Relaxed point defects in PLa2Te2K (P-3m1)

Each is one defect in a periodic cell, named by the atoms that it adds and removes. Nearby atoms may have rearranged, and its site needn't be the most stable one. Unless it was free, the lattice is the bulk crystal's, which may come from another functional.

P in place of one K atom (K8La18P10Te18, charge +1, atomic moments summing to 0.5 μB), relaxed in r2SCAN+rVV10:
54
Lattice="-13.4914 0 0 -6.7457 -11.6839 0 -6.7457 3.8946 11.7268" pbc="T T T"
P -15.76 -11.667 0.027
P -11.248 -11.669 0.029
P -18.001 -7.814 0.04
P -13.504 -7.798 0.033
P -9.01 -7.81 0.039
P -15.736 -3.897 0.032
P -11.274 -3.903 0.029
P -6.76 -3.894 0.037
La -11.291 -9.061 1.648
La -6.765 -9.099 1.631
La -11.249 -1.305 1.613
La -2.272 -1.3 1.617
La -15.724 -9.057 1.654
La -13.513 -5.234 1.656
La -9.002 -5.192 1.711
La -4.522 -5.193 1.708
La -6.761 -1.299 1.714
Te -13.508 -10.375 3.575
Te -15.752 -6.484 3.576
Te -11.266 -6.483 3.572
Te -6.762 -6.547 3.552
Te -9.051 -2.572 3.554
Te -4.472 -2.577 3.551
Te -18.001 -10.428 3.653
Te -9.017 -10.415 3.651
Te -13.498 -2.549 3.652
P -13.507 0.008 4.213
K -6.76 -3.9 5.839
K -22.473 -7.793 5.927
K -18.038 -7.794 5.931
K -13.505 -7.787 5.886
K -15.772 -3.856 5.935
K -11.237 -3.862 5.936
K -17.999 -0.03 5.932
K -9.009 -0.033 5.935
Te -22.487 -5.187 8.186
Te -18.013 -5.187 8.184
Te -13.504 -5.186 8.192
Te -20.251 -1.326 8.193
Te -15.727 -1.28 8.2
Te -11.286 -1.279 8.2
Te -18.001 2.593 8.192
Te -13.507 2.558 8.193
Te -9.009 2.593 8.191
La -24.739 -6.481 10.018
La -20.253 -6.514 10.015
La -15.767 -6.479 10.016
La -22.536 -2.575 10.018
La -17.975 -2.578 10.017
La -13.508 -2.568 10.034
La -20.252 1.288 10.019
La -15.737 1.296 10.037
La -11.28 1.296 10.034
P -6.761 3.892 11.723

P in place of one La atom (K9La17P10Te18, charge -2), loosely relaxed in r2SCAN+rVV10:
54
Lattice="-13.4914 0 0 -6.7457 -11.6839 0 -6.7457 3.8946 11.7268" pbc="T T T"
P -13.497 -7.768 0.016
P -11.279 -3.868 0.014
P -4.56 -0.027 0.04
P -15.763 -11.657 0.062
P -6.76 -3.875 0.057
P -6.949 -10.167 0.905
La -11.238 -9.016 1.63
La -4.535 -5.278 1.749
La -13.488 -5.175 1.677
La -9.021 -5.227 1.737
La -2.309 -1.383 1.667
La -6.771 -1.301 1.742
La -15.773 -9.055 1.775
La -11.316 -1.155 1.769
Te -8.517 -10.23 3.02
Te -6.756 -6.471 3.527
Te -13.381 -10.368 3.601
Te -11.287 -6.506 3.626
Te -15.705 -6.436 3.616
Te -13.543 -2.581 3.589
Te -9.061 -2.57 3.573
Te -4.486 -2.578 3.6
Te -17.84 -10.364 3.69
K -22.433 -7.793 5.818
K -6.77 -3.946 5.85
K -13.434 0.063 5.832
K -18.033 -7.765 5.852
K -13.533 -7.795 5.945
K -15.745 -3.894 5.947
K -11.288 -3.882 5.911
K -17.883 0.031 5.897
K -8.988 0.01 5.919
Te -20.236 -1.313 8.06
Te -22.535 -5.244 8.194
Te -17.986 -5.228 8.222
Te -15.656 -1.274 8.203
Te -11.33 -1.321 8.229
Te -13.535 2.605 8.21
Te -9.063 2.638 8.213
Te -17.974 2.661 8.216
Te -13.505 -5.203 8.288
La -22.49 -2.58 10.033
La -17.999 -2.558 10.006
La -20.276 1.229 9.978
La -20.252 -6.467 10.075
La -15.787 1.303 10.113
La -11.288 1.282 10.057
La -15.706 -6.453 10.243
La -24.747 -6.392 10.218
La -13.521 -2.671 10.266
P -20.345 3.517 11.614
P -24.527 -3.801 11.671
P -15.989 -3.695 11.682
P -22.491 -0.016 11.724

P in place of one La atom (K9La17P10Te18, charge -4), loosely relaxed in r2SCAN+rVV10:
54
Lattice="-13.4914 0 0 -6.7457 -11.6839 0 -6.7457 3.8946 11.7268" pbc="T T T"
P -11.263 -11.665 0.034
P -13.517 -7.763 0.017
P -6.769 -3.86 0.043
P -2.254 -3.883 -0.001
P -8.972 0.007 0.031
P -19.708 -10.512 1.013
La -15.9 -9.085 1.732
La -11.214 -9.052 1.716
La -13.509 -5.166 1.653
La -9.003 -5.237 1.73
La -4.528 -5.246 1.722
La -6.774 -1.282 1.737
La -2.164 -1.186 1.724
La -11.365 -1.141 1.684
Te -6.767 -6.474 3.526
Te -4.468 -2.56 3.544
Te -13.512 -10.347 3.556
Te -9.066 -10.336 3.556
Te -15.722 -6.446 3.603
Te -11.302 -6.445 3.612
Te -13.512 -2.611 3.613
Te -9.047 -2.566 3.555
Te -17.832 -10.368 3.773
K -22.456 -7.794 5.828
K -18.058 -7.754 5.847
K -6.762 -3.952 5.823
K -13.504 0.083 5.823
K -13.518 -7.793 5.915
K -15.774 -3.862 5.914
K -11.243 -3.864 5.92
K -8.97 -0.019 5.929
K -4.466 0.048 5.856
Te -20.208 -1.367 8.039
Te -22.529 -5.242 8.211
Te -17.981 -5.227 8.21
Te -13.52 -5.165 8.228
Te -15.689 -1.269 8.209
Te -11.323 -1.273 8.213
Te -17.96 2.644 8.19
Te -13.509 2.614 8.227
Te -9.07 2.647 8.177
La -20.269 1.201 9.942
La -22.494 -2.573 10.031
La -17.998 -2.573 10.05
La -20.264 -6.457 10.096
La -15.779 1.318 10.099
La -11.245 1.317 10.101
La -24.857 -6.447 10.247
La -15.707 -6.43 10.201
La -13.506 -2.647 10.233
P -6.869 3.513 11.399
P -11.066 -3.693 11.648
P -15.931 -3.765 11.674
P -18.015 -0.003 11.715

P in place of one La atom (K9La17P10Te18, charge -1, atomic moments summing to 0.5 μB), loosely relaxed in r2SCAN+rVV10:
54
Lattice="-13.4914 0 0 -6.7457 -11.6839 0 -6.7457 3.8946 11.7268" pbc="T T T"
P -15.738 -3.899 0.002
P -11.269 -3.861 0.014
P -6.744 -3.886 0.046
P -13.546 -0.143 0.04
P -8.976 0.002 0.033
P -4.534 -0.009 0.04
P -7.085 -10.054 1.28
La -11.259 -9.028 1.639
La -15.754 -9.063 1.717
La -8.985 -5.254 1.741
La -13.484 -5.196 1.682
La -2.314 -1.389 1.683
La -6.754 -1.308 1.732
La -4.532 -5.286 1.752
La -11.216 -1.287 1.765
Te -8.762 -10.343 3.279
Te -18.072 -10.319 3.429
Te -6.759 -6.527 3.506
Te -13.443 -10.374 3.594
Te -15.707 -6.475 3.602
Te -11.275 -6.503 3.608
Te -13.515 -2.59 3.571
Te -9.015 -2.591 3.601
Te -4.489 -2.604 3.596
K -22.44 -7.779 5.837
K -18.025 -7.8 5.828
K -20.238 -3.942 5.848
K -13.506 -7.787 5.935
K -15.725 -3.904 5.926
K -11.271 -3.893 5.91
K -17.899 0.03 5.878
K -13.441 0.024 5.854
K -9.076 0.068 5.852
Te -20.249 -1.243 8.086
Te -22.484 -5.213 8.168
Te -17.984 -5.222 8.186
Te -15.664 -1.29 8.198
Te -11.302 -1.301 8.208
Te -13.506 2.596 8.191
Te -17.981 2.652 8.238
Te -9.023 2.655 8.237
Te -13.49 -5.204 8.287
La -22.48 -2.574 10.017
La -18.009 -2.558 9.996
La -20.26 1.269 10.035
La -20.238 -6.483 10.05
La -24.677 -6.386 10.145
La -15.745 1.291 10.086
La -11.265 1.291 10.056
La -15.753 -6.406 10.191
La -13.484 -2.65 10.22
P -24.542 -3.826 11.643
P -20.242 -3.881 11.724
P -15.957 -3.768 11.658

P in place of one La atom (K9La17P10Te18, charge -3, atomic moments summing to 0.5 μB), loosely relaxed in r2SCAN+rVV10:
54
Lattice="-13.4914 0 0 -6.7457 -11.6839 0 -6.7457 3.8946 11.7268" pbc="T T T"
P -13.525 -7.773 0.008
P -6.774 -3.879 0.045
P -2.255 -3.875 0.009
P -8.934 -0.02 0.011
P -4.537 0.006 0.044
P -19.49 -10.272 0.978
La -15.871 -9.082 1.671
La -11.231 -9.062 1.737
La -4.537 -5.268 1.732
La -13.511 -5.181 1.67
La -9.007 -5.243 1.745
La -6.774 -1.293 1.735
La -11.285 -1.184 1.66
La -2.273 -1.27 1.767
Te -9.026 -10.368 3.505
Te -6.775 -6.493 3.522
Te -18 -10.365 3.641
Te -13.558 -10.354 3.567
Te -15.725 -6.483 3.594
Te -11.307 -6.457 3.617
Te -13.494 -2.592 3.582
Te -9.053 -2.569 3.567
Te -4.515 -2.603 3.585
K -8.972 -7.81 5.814
K -6.767 -3.941 5.844
K -4.467 0.049 5.845
K -13.549 0.054 5.845
K -18.052 -7.756 5.851
K -13.517 -7.794 5.926
K -15.746 -3.884 5.906
K -11.264 -3.873 5.919
K -9.052 0.016 5.909
Te -20.226 -1.291 8.065
Te -22.496 -5.222 8.179
Te -17.968 -5.22 8.208
Te -13.514 -5.188 8.247
Te -15.695 -1.298 8.21
Te -11.337 -1.28 8.209
Te -17.974 2.632 8.196
Te -13.503 2.608 8.205
Te -9.049 2.661 8.221
La -22.489 -2.56 10.003
La -18.014 -2.57 10.044
La -20.26 1.257 10.009
La -20.243 -6.469 10.072
La -15.759 1.298 10.069
La -11.261 1.309 10.095
La -24.767 -6.441 10.184
La -15.723 -6.41 10.228
La -13.515 -2.659 10.235
P -24.534 -3.709 11.634
P -6.833 3.616 11.603
P -15.95 -3.78 11.673
P -18.013 0.013 11.725

P in place of one La atom (K9La17P10Te18, charge +1, atomic moments summing to 0.5 μB), loosely relaxed in r2SCAN+rVV10:
54
Lattice="-13.4914 0 0 -6.7457 -11.6839 0 -6.7457 3.8946 11.7268" pbc="T T T"
P -15.724 -3.875 0.002
P -11.279 -3.876 0
P -8.984 -0.006 0.034
P -4.523 -0.003 0.037
P -6.761 -3.895 0.052
P -13.491 -0.006 0.138
P -20.24 -10.003 1.573
La -11.29 -9.041 1.65
La -15.702 -9.046 1.656
La -13.499 -5.198 1.702
La -9.027 -5.235 1.7
La -4.476 -5.234 1.702
La -11.199 -1.373 1.698
La -2.3 -1.369 1.696
La -6.75 -1.309 1.711
Te -18.284 -10.272 3.281
Te -8.712 -10.268 3.279
Te -6.749 -6.58 3.467
Te -13.502 -10.387 3.601
Te -15.735 -6.509 3.592
Te -11.264 -6.506 3.593
Te -13.499 -2.576 3.555
Te -9.01 -2.616 3.601
Te -4.491 -2.611 3.592
K -22.476 -7.783 5.864
K -18.014 -7.786 5.866
K -13.501 -7.78 5.932
K -20.241 -3.927 5.855
K -15.708 -3.903 5.911
K -11.291 -3.902 5.915
K -17.911 0.032 5.885
K -13.495 -0.013 5.889
K -9.088 0.029 5.89
Te -20.245 -1.248 8.113
Te -22.478 -5.194 8.163
Te -18.009 -5.196 8.16
Te -15.683 -1.308 8.212
Te -11.313 -1.309 8.217
Te -17.995 2.638 8.247
Te -13.497 2.593 8.175
Te -13.499 -5.207 8.289
Te -9.007 2.639 8.251
La -20.248 -6.492 10.039
La -22.486 -2.57 10.011
La -18.003 -2.571 10.014
La -20.248 1.264 10.034
La -24.673 -6.402 10.102
La -15.82 -6.396 10.101
La -15.727 1.288 10.054
La -11.271 1.286 10.06
La -13.504 -2.654 10.208
P -20.254 -3.881 11.72
P -24.561 -3.834 11.675
P -15.937 -3.839 11.675

Te in place of one K atom (K8La18P9Te19, charge +1), loosely relaxed in r2SCAN+rVV10:
54
Lattice="-13.4914 0 0 -6.7457 -11.6839 0 -6.7457 3.8946 11.7268" pbc="T T T"
P -11.259 -11.645 0.002
La -15.769 -9.088 1.688
La -11.214 -9.084 1.69
La -6.739 -9.089 1.687
La -13.483 -5.213 1.674
La -8.989 -5.18 1.675
La -4.497 -5.181 1.673
La -11.238 -1.255 1.661
La -6.75 -1.285 1.71
La -2.276 -1.257 1.653
Te -18.011 -10.394 3.515
Te -8.97 -10.39 3.51
Te -13.496 -10.338 3.506
Te -15.74 -6.491 3.528
Te -11.241 -6.489 3.535
Te -6.743 -6.479 3.527
Te -13.525 -2.56 3.506
Te -9.016 -2.576 3.543
Te -4.49 -2.582 3.537
K -15.779 -3.987 5.842
K -6.747 -3.893 5.84
K -8.976 0.065 5.792
K -4.519 0.069 5.776
K -22.429 -7.863 5.853
K -18.044 -7.863 5.853
K -13.495 -7.785 5.859
K -11.214 -3.983 5.851
Te -13.467 -1.293 6.369
Te -20.226 -1.293 8.146
Te -15.76 -1.169 8.068
Te -11.193 -1.172 8.132
Te -22.483 -5.184 8.161
Te -17.991 -5.185 8.164
Te -13.494 -5.187 8.181
Te -17.985 2.602 8.167
Te -13.494 2.562 8.2
Te -9.001 2.608 8.172
La -24.741 -6.48 10.023
La -20.238 -6.489 10.013
La -15.737 -6.476 10.021
La -20.239 1.306 10.021
La -22.433 -2.623 10.062
La -18.03 -2.623 10.065
La -13.485 -2.611 10.066
La -15.734 1.405 10.087
La -11.251 1.41 10.094
P -22.483 -7.76 11.723
P -13.497 -7.78 11.708
P -20.239 -3.866 11.684
P -15.738 -3.849 11.673
P -11.24 -3.849 11.673
P -17.98 -0.006 11.693
P -13.498 0.005 11.693
P -8.999 -0.004 11.694

Te in place of one K atom (K8La18P9Te19, charge +3), loosely relaxed in r2SCAN+rVV10:
54
Lattice="-13.4914 0 0 -6.7457 -11.6839 0 -6.7457 3.8946 11.7268" pbc="T T T"
P -13.494 -0.015 0.057
La -15.777 -9.127 1.701
La -11.202 -9.119 1.707
La -6.739 -9.098 1.703
La -13.491 -5.234 1.673
La -8.976 -5.203 1.69
La -4.515 -5.206 1.686
La -11.232 -1.311 1.694
La -6.747 -1.326 1.69
La -2.263 -1.321 1.686
Te -13.493 -10.361 3.486
Te -15.722 -6.51 3.501
Te -11.267 -6.502 3.507
Te -6.746 -6.515 3.542
Te -8.998 -2.605 3.54
Te -4.495 -2.609 3.536
Te -11.336 1.22 3.734
Te -15.625 1.19 3.762
Te -13.5 -2.384 3.875
K -8.882 0.002 5.835
K -4.626 -0.003 5.831
K -13.493 -7.801 5.863
K -17.948 -7.741 5.854
K -9.033 -7.739 5.855
K -15.807 -4.013 5.852
K -11.179 -3.996 5.86
K -20.238 -3.916 5.852
Te -13.513 -0.08 5.942
Te -15.573 -1.178 7.812
Te -11.413 -1.166 7.841
Te -13.481 2.466 7.976
Te -22.466 -5.197 8.212
Te -18.008 -5.194 8.21
Te -13.492 -5.18 8.164
Te -20.235 -1.349 8.209
Te -17.98 2.574 8.167
Te -8.999 2.582 8.175
La -24.753 -6.511 10.017
La -15.727 -6.499 10.018
La -13.485 -2.62 10.029
La -20.235 1.293 10.022
La -15.748 1.317 10.033
La -11.229 1.31 10.039
La -20.238 -6.496 10.054
La -22.471 -2.631 10.055
La -18.016 -2.637 10.068
P -13.498 -0.021 11.644
P -20.236 -3.879 11.714
P -15.733 -3.889 11.699
P -11.248 -3.894 11.691
P -22.482 -0.024 11.719
P -17.987 -0.021 11.72
P -15.742 3.884 11.716
P -11.239 3.889 11.724

Te in place of one K atom (K8La18P9Te19, charge -1), loosely relaxed in r2SCAN+rVV10:
54
Lattice="-13.4914 0 0 -6.7457 -11.6839 0 -6.7457 3.8946 11.7268" pbc="T T T"
P -15.744 -11.656 0.008
P -11.279 -3.877 0.017
P -6.775 -3.867 0.016
P -2.261 -3.886 -0.001
La -2.321 -1.25 1.625
La -11.25 -9.095 1.695
La -6.772 -9.06 1.665
La -15.751 -9.048 1.696
La -13.501 -5.226 1.657
La -9.013 -5.188 1.659
La -4.513 -5.174 1.671
La -11.246 -1.261 1.695
La -6.766 -1.295 1.699
Te -18.016 -10.295 3.432
Te -13.592 -2.605 3.358
Te -8.977 -10.395 3.507
Te -11.252 -6.522 3.535
Te -6.769 -6.459 3.538
Te -9.001 -2.608 3.54
Te -4.501 -2.58 3.549
Te -13.521 -10.383 3.57
Te -15.762 -6.438 3.578
Te -12.73 -1.308 5.841
K -9.211 -0.022 5.822
K -22.439 -7.882 5.855
K -18.048 -7.835 5.854
K -13.53 -7.792 5.86
K -11.128 -4.11 5.861
K -6.733 -3.876 5.857
K -15.626 -3.728 5.887
K -17.931 0.024 5.859
Te -17.981 -5.178 8.144
Te -20.276 -1.262 8.137
Te -22.467 -5.206 8.182
Te -13.489 -5.193 8.174
Te -18.015 2.625 8.174
Te -13.508 2.576 8.191
Te -9.019 2.601 8.167
Te -15.802 -1.236 8.261
Te -11.186 -1.247 8.366
La -20.243 -6.492 10.023
La -15.747 -6.468 10.005
La -18.025 -2.573 10.018
La -13.54 -2.57 10.022
La -20.263 1.316 10.045
La -15.76 1.338 10.043
La -24.748 -6.467 10.054
La -22.454 -2.612 10.064
La -11.279 1.377 10.068
P -18.015 -7.752 11.719
P -13.514 -7.754 11.687
P -20.239 -3.892 11.705
P -15.778 -3.88 11.699
P -11.251 -3.852 11.703

Te in place of one K atom (K8La18P9Te19, charge +2, atomic moments summing to 0.6 μB), loosely relaxed in r2SCAN+rVV10:
54
Lattice="-13.4914 0 0 -6.7457 -11.6839 0 -6.7457 3.8946 11.7268" pbc="T T T"
La -15.782 -9.113 1.69
La -11.198 -9.108 1.695
La -6.742 -9.106 1.702
La -13.484 -5.219 1.688
La -8.991 -5.178 1.68
La -4.493 -5.182 1.681
La -11.237 -1.263 1.666
La -6.748 -1.292 1.705
La -2.26 -1.264 1.656
Te -13.493 -10.34 3.497
Te -15.738 -6.506 3.522
Te -11.243 -6.498 3.527
Te -6.744 -6.485 3.525
Te -9.014 -2.575 3.544
Te -4.485 -2.578 3.534
Te -18.037 -10.424 3.573
Te -8.949 -10.425 3.563
Te -13.513 -2.546 3.639
K -15.821 -4.007 5.834
K -11.174 -3.991 5.839
K -6.747 -3.898 5.84
K -8.933 0.063 5.796
K -4.558 0.061 5.786
K -22.445 -7.838 5.852
K -18.026 -7.835 5.853
K -13.489 -7.781 5.866
Te -13.486 -0.856 6.247
Te -15.712 -1.211 7.983
Te -11.264 -1.188 8.018
Te -13.493 -5.124 8.149
Te -22.475 -5.189 8.177
Te -18.005 -5.191 8.182
Te -20.23 -1.311 8.171
Te -13.486 2.529 8.16
Te -17.974 2.589 8.17
Te -9.005 2.595 8.174
La -24.753 -6.478 10.007
La -20.242 -6.51 10.035
La -15.725 -6.475 10.01
La -20.239 1.306 10.032
La -22.45 -2.637 10.069
La -18.022 -2.634 10.077
La -13.488 -2.612 10.104
La -15.733 1.377 10.08
La -11.245 1.382 10.09
P -22.503 -7.787 11.716
P -17.983 -7.778 11.721
P -13.491 -7.787 11.719
P -20.242 -3.851 11.685
P -15.728 -3.855 11.678
P -11.256 -3.86 11.675
P -17.989 -0.014 11.702
P -13.495 -0.004 11.68
P -8.992 -0.016 11.702

Te in place of one La atom (K9La17P9Te19, charge +1), relaxed in r2SCAN+rVV10:
54
Lattice="-13.4914 0 0 -6.7457 -11.6839 0 -6.7457 3.8946 11.7268" pbc="T T T"
P -8.971 -7.82 0.024
P -4.529 -7.818 0.01
P -11.253 -3.895 0.001
P -6.758 -3.905 0.02
P -2.264 -3.892 -0.001
P -8.99 -0.009 0.012
P -4.514 -0.004 0.016
Te -6.77 -9.051 1.529
La -15.721 -9.095 1.683
La -11.288 -9.088 1.679
La -13.505 -5.187 1.697
La -9.022 -5.181 1.686
La -4.497 -5.188 1.689
La -11.24 -1.304 1.689
La -6.753 -1.308 1.684
La -2.264 -1.305 1.692
Te -18.16 -10.276 3.381
Te -8.853 -10.272 3.393
Te -6.764 -6.673 3.414
Te -15.753 -6.499 3.549
Te -11.252 -6.493 3.55
Te -13.496 -2.576 3.55
Te -13.502 -10.398 3.584
Te -9.005 -2.599 3.572
Te -4.497 -2.605 3.565
K -17.992 -7.794 5.865
K -13.503 -7.777 5.877
K -9.02 -7.786 5.873
K -20.244 -3.931 5.866
K -15.724 -3.908 5.872
K -11.271 -3.901 5.875
K -17.956 0.014 5.861
K -13.498 0.013 5.853
K -9.059 0.023 5.855
Te -22.503 -5.189 8.182
Te -17.99 -5.191 8.179
Te -13.502 -5.198 8.208
Te -20.25 -1.305 8.183
Te -15.737 -1.308 8.179
Te -11.265 -1.3 8.179
Te -18.001 2.59 8.182
Te -13.502 2.594 8.164
Te -9.006 2.591 8.182
La -20.248 -6.492 10.025
La -22.512 -2.583 10.039
La -17.999 -2.583 10.034
La -20.253 1.309 10.045
La -15.745 1.303 10.031
La -11.262 1.302 10.038
La -24.749 -6.494 10.058
La -15.755 -6.494 10.054
La -13.499 -2.598 10.055
P -13.502 -7.772 11.71
P -20.251 -3.887 11.724

Te in place of one La atom (K9La17P9Te19, charge -1), relaxed in r2SCAN+rVV10:
54
Lattice="-13.4914 0 0 -6.7457 -11.6839 0 -6.7457 3.8946 11.7268" pbc="T T T"
P -15.709 -11.675 0.014
P -13.456 -7.778 0.005
P -6.726 -3.881 0.02
P -2.229 -3.848 0.002
Te -7.706 -9.625 1.194
La -2.267 -1.247 1.644
La -15.78 -9.073 1.73
La -11.258 -9.114 1.654
La -13.477 -5.172 1.676
La -8.943 -5.194 1.749
La -4.5 -5.242 1.736
La -11.223 -1.251 1.734
La -6.741 -1.3 1.701
Te -18.033 -10.353 3.464
Te -11.243 -6.506 3.542
Te -6.744 -6.496 3.5
Te -13.516 -2.563 3.538
Te -13.461 -10.381 3.566
Te -15.694 -6.463 3.586
Te -8.994 -2.582 3.573
Te -4.455 -2.558 3.552
Te -9.064 -10.393 3.701
K -18.02 -7.808 5.792
K -6.736 -3.916 5.818
K -9.045 0.041 5.813
K -13.472 -7.785 5.887
K -22.441 -7.711 5.869
K -15.721 -3.877 5.882
K -11.271 -3.896 5.867
K -13.416 0.023 5.859
K -17.994 -0.016 5.95
Te -17.995 -5.198 8.15
Te -20.235 -1.292 8.124
Te -22.49 -5.178 8.168
Te -13.502 -5.197 8.234
Te -15.666 -1.309 8.211
Te -11.247 -1.299 8.172
Te -13.491 2.601 8.178
Te -9.009 2.593 8.158
Te -17.958 2.653 8.194
La -20.261 -6.475 10.035
La -15.804 -6.518 10.032
La -22.471 -2.576 10.05
La -18.005 -2.561 10.009
La -20.219 1.287 10.013
La -11.251 1.281 10.043
La -24.718 -6.412 10.139
La -15.739 1.305 10.06
La -13.401 -2.625 10.153
P -24.561 -3.799 11.647
P -15.837 -3.794 11.647
P -20.161 3.759 11.632
P -17.983 0 11.722
P -11.295 3.88 11.706

Te in place of one La atom (K9La17P9Te19, charge -3), loosely relaxed in r2SCAN+rVV10:
54
Lattice="-13.4914 0 0 -6.7457 -11.6839 0 -6.7457 3.8946 11.7268" pbc="T T T"
P -13.49 -7.805 0.014
P -15.761 -3.937 0.013
P -11.224 -3.941 0.013
P -8.992 -0.027 0.036
P -4.503 -0.029 0.034
Te -6.793 -8.271 0.604
La -8.885 -5.341 1.722
La -4.594 -5.333 1.726
La -13.486 -5.232 1.666
La -11.277 -1.29 1.739
La -6.751 -1.33 1.708
La -2.209 -1.288 1.74
La -15.752 -9.128 1.752
La -11.24 -9.135 1.751
Te -17.971 -10.415 3.542
Te -9.014 -10.407 3.532
Te -8.987 -2.654 3.539
Te -4.502 -2.635 3.541
Te -13.494 -10.426 3.6
Te -15.724 -6.496 3.586
Te -11.249 -6.5 3.58
Te -13.493 -2.667 3.611
Te -6.733 -6.33 3.809
K -9.019 0.01 5.842
K -4.47 0.025 5.843
K -13.494 0.056 5.786
K -22.462 -7.839 5.854
K -18.002 -7.846 5.858
K -13.49 -7.816 5.887
K -15.785 -3.919 5.879
K -11.207 -3.922 5.879
K -20.239 -3.854 5.96
Te -13.498 -5.203 8.139
Te -20.232 -1.305 8.11
Te -15.752 -1.261 8.127
Te -11.232 -1.262 8.13
Te -22.538 -5.26 8.231
Te -17.945 -5.264 8.231
Te -17.983 2.645 8.218
Te -13.495 2.576 8.225
Te -8.998 2.635 8.216
La -22.463 -2.583 10.012
La -18.018 -2.582 10.003
La -13.496 -2.546 9.964
La -20.243 -6.484 10.077
La -20.238 1.261 10.055
La -15.777 1.306 10.087
La -11.21 1.306 10.087
La -15.619 -6.455 10.227
La -24.866 -6.446 10.233
P -24.4 -3.848 11.681
P -16.077 -3.847 11.656
P -13.494 0.005 11.713
P -20.227 3.606 11.685

Te in place of one La atom (K9La17P9Te19, charge -2, atomic moments summing to 0.6 μB), loosely relaxed in r2SCAN+rVV10:
54
Lattice="-13.4914 0 0 -6.7457 -11.6839 0 -6.7457 3.8946 11.7268" pbc="T T T"
P -13.491 -7.806 0.008
P -15.756 -3.935 0.006
P -11.228 -3.938 0.007
P -8.981 -0.036 0.035
P -4.509 -0.036 0.034
Te -6.779 -8.122 0.868
La -8.939 -5.273 1.675
La -4.549 -5.276 1.673
La -13.489 -5.234 1.668
La -11.275 -1.291 1.74
La -6.746 -1.331 1.715
La -2.21 -1.291 1.742
La -15.746 -9.125 1.755
La -11.242 -9.129 1.753
Te -17.999 -10.4 3.503
Te -8.994 -10.401 3.505
Te -13.495 -10.422 3.606
Te -15.74 -6.489 3.574
Te -11.237 -6.491 3.572
Te -13.492 -2.667 3.601
Te -8.99 -2.659 3.557
Te -4.5 -2.657 3.558
Te -6.74 -6.392 3.725
K -17.948 0.011 5.835
K -13.493 0.044 5.785
K -9.042 0.008 5.835
K -22.487 -7.86 5.86
K -17.982 -7.863 5.859
K -13.491 -7.791 5.892
K -20.24 -3.884 5.95
K -15.753 -3.926 5.895
K -11.233 -3.928 5.896
Te -20.234 -1.304 8.112
Te -15.736 -1.277 8.142
Te -11.251 -1.278 8.144
Te -22.532 -5.265 8.217
Te -17.945 -5.268 8.217
Te -13.496 -5.203 8.231
Te -17.987 2.619 8.201
Te -13.493 2.581 8.201
Te -8.998 2.618 8.202
La -22.462 -2.589 9.997
La -18.018 -2.589 9.994
La -13.495 -2.536 10.011
La -20.239 -6.49 10.073
La -20.238 1.271 10.056
La -15.768 1.311 10.066
La -11.22 1.309 10.068
La -24.814 -6.507 10.209
La -15.664 -6.509 10.207
P -24.446 -3.857 11.675
P -16.026 -3.854 11.662
P -13.496 0.02 11.711
P -20.233 3.656 11.666

K in place of one P atom (K10La18P8Te18, charge +4), loosely relaxed in r2SCAN+rVV10:
54
Lattice="-13.4914 0 0 -6.7457 -11.6839 0 -6.7457 3.8946 11.7268" pbc="T T T"
K -20.225 -11.666 0.011
P -11.254 -11.683 -0.001
P -17.989 -7.797 0.001
P -8.996 -7.795 0.001
P -11.238 -3.892 0.001
P -6.743 -3.898 0.029
P -2.253 -3.895 0.002
La -15.717 -9.079 1.727
La -11.269 -9.077 1.73
La -13.491 -5.218 1.727
La -8.998 -5.197 1.674
La -4.494 -5.206 1.678
La -6.746 -1.3 1.677
La -6.75 -8.672 1.848
La -10.877 -1.505 1.84
La -2.611 -1.496 1.835
Te -18.119 -10.454 3.326
Te -8.876 -10.45 3.336
Te -13.495 -2.438 3.313
Te -13.494 -10.406 3.574
Te -15.749 -6.485 3.57
Te -11.232 -6.482 3.569
Te -6.746 -6.349 3.693
Te -8.885 -2.668 3.7
Te -4.603 -2.668 3.69
K -13.493 0.002 5.844
K -17.929 -7.886 5.862
K -9.05 -7.882 5.863
K -13.49 -7.795 5.883
K -20.231 -3.888 5.866
K -15.619 -3.897 5.862
K -11.361 -3.895 5.864
K -17.931 0.093 5.864
K -9.055 0.095 5.865
Te -22.372 -5.12 8.031
Te -18.093 -5.126 8.03
Te -20.238 -1.433 8.043
Te -15.748 -1.31 8.157
Te -11.233 -1.309 8.157
Te -13.49 2.615 8.152
Te -13.488 -5.353 8.408
Te -18.104 2.661 8.389
Te -8.866 2.664 8.402
La -24.368 -6.292 9.885
La -16.103 -6.288 9.888
La -20.232 0.893 9.889
La -20.237 -6.491 10.049
La -13.49 -2.577 10.002
La -15.713 1.285 9.997
La -11.268 1.286 9.997
La -22.493 -2.593 10.054
La -17.984 -2.591 10.051
P -20.237 -3.894 11.698
P -15.73 3.891 11.725
